Relaxed structures: ZnSe/Zn0.5625Cd0.4375Se on ZnSe(001)

Each layer is strained to the substrate's lattice, and an alloy is one quasirandom cell.

Bulk Zn0.5625Cd0.4375Se, strained in its (001) plane (7 Cd, 16 Se and 9 Zn atoms), relaxed in r2SCAN+rVV10:
32
Lattice="7.9861 0 0 0 7.9861 0 0 0 12.2136" pbc="T T T"
Zn 0.035 0.032 0.696
Zn 3.955 0.039 0.69
Zn 0.046 3.949 0.698
Cd 3.95 3.947 0.692
Se 5.983 0.008 2.025
Se 2 0.111 2.155
Se 6.097 4.001 2.171
Se 1.894 3.877 2.311
Zn 1.976 1.932 3.779
Cd 5.996 1.947 3.786
Cd 1.987 6.042 3.779
Cd 6.002 6.056 3.783
Se 0.11 1.877 5.338
Se 3.873 1.893 5.319
Se 0.001 6.092 5.478
Se 3.994 6.094 5.462
Zn 0.033 0.037 6.935
Zn 3.951 0.046 6.935
Cd 0.05 3.94 6.936
Cd 3.945 3.948 6.938
Se 5.996 0.123 8.299
Se 1.979 0.01 8.427
Se 5.993 3.884 8.546
Se 1.994 4.002 8.677
Zn 1.972 1.934 9.957
Zn 6.019 1.925 9.955
Zn 1.971 6.069 9.96
Cd 6.028 6.071 9.956
Se 3.995 1.874 11.315
Se 0.005 1.976 11.424
Se 3.884 6.103 11.442
Se 0.12 5.995 11.552

A superlattice of the two layers (11 Cd, 48 Se and 37 Zn atoms), relaxed in r2SCAN:
96
Lattice="7.9861 0 0 0 7.9861 0 0 0 35.2613" pbc="T T T"
Zn 0.022 0.024 0.728
Zn 3.977 0.026 0.682
Zn 0.022 3.972 0.709
Zn 3.977 3.972 0.688
Se 2.012 0.011 2.136
Se 5.981 0.026 2.094
Se 2.005 3.99 2.129
Se 5.986 3.974 2.087
Zn 2.004 2.001 3.54
Zn 5.989 2.001 3.527
Zn 2.005 5.995 3.526
Zn 5.989 5.995 3.485
Se 0 2.003 4.936
Se 4.001 2.004 4.942
Se 4.008 5.995 4.922
Se 7.979 5.995 4.915
Zn 0.001 0.001 6.336
Zn 4 0.001 6.337
Zn 0.001 4.005 6.335
Zn 4 4.005 6.336
Se 2.001 0.004 7.746
Se 5.993 0.004 7.75
Se 2.002 4 7.742
Se 5.992 4 7.746
Zn 2.006 2.004 9.156
Zn 5.989 2.004 9.155
Zn 2.006 5.993 9.155
Zn 5.989 5.992 9.155
Se 0.002 2.01 10.555
Se 3.999 2.003 10.576
Se 0.002 5.984 10.55
Se 3.998 5.992 10.571
Zn 7.984 0 11.938
Zn 4.002 0.001 11.981
Zn 4.001 4 11.988
Zn 7.984 4 11.976
Se 1.976 0 13.352
Se 1.993 4 13.385
Se 5.999 4.006 13.405
Se 6.017 7.975 13.373
Zn 1.97 1.986 14.767
Zn 6.018 1.983 14.777
Zn 1.97 6.008 14.779
Zn 6.021 6.004 14.827
Se 3.988 1.916 16.118
Se 0.007 2.012 16.225
Se 3.974 6.079 16.156
Se 0.026 5.974 16.267
Zn 0.022 0.02 17.642
Zn 3.967 0.024 17.632
Zn 0.024 3.971 17.697
Cd 3.956 3.981 17.707
Se 5.981 0.005 18.992
Se 1.999 0.081 19.089
Se 6.094 4.004 19.184
Se 1.883 3.885 19.288
Zn 1.971 1.911 20.718
Cd 5.989 1.934 20.765
Cd 1.983 6.044 20.758
Cd 5.999 6.07 20.769
Se 0.116 1.86 22.296
Se 3.857 1.877 22.278
Se 3.988 6.086 22.437
Se 0.001 6.082 22.456
Zn 0.031 0.029 23.901
Zn 3.945 0.037 23.902
Cd 0.046 3.92 23.9
Cd 3.938 3.931 23.902
Se 5.992 0.118 25.259
Se 1.976 0.003 25.39
Se 5.988 3.874 25.51
Se 1.99 3.994 25.645
Zn 1.97 1.923 26.92
Zn 6.015 1.915 26.92
Zn 1.969 6.066 26.924
Cd 6.022 6.067 26.916
Se 3.991 1.852 28.277
Se 0.003 1.955 28.38
Se 3.88 6.113 28.407
Se 0.117 6.005 28.511
Zn 0.044 3.942 29.834
Cd 3.942 3.94 29.837
Zn 0.034 0.03 29.894
Zn 3.951 0.036 29.892
Se 5.983 0.012 31.225
Se 6.096 3.991 31.29
Se 1.995 0.125 31.367
Se 1.885 3.865 31.442
Cd 1.98 6.01 32.921
Cd 6.01 6.017 32.927
Zn 1.968 1.974 32.976
Cd 6.001 1.981 32.951
Se 0.091 1.986 34.54
Se 3.891 2.001 34.495
Se 0.003 5.999 34.631
Se 3.994 5.989 34.589
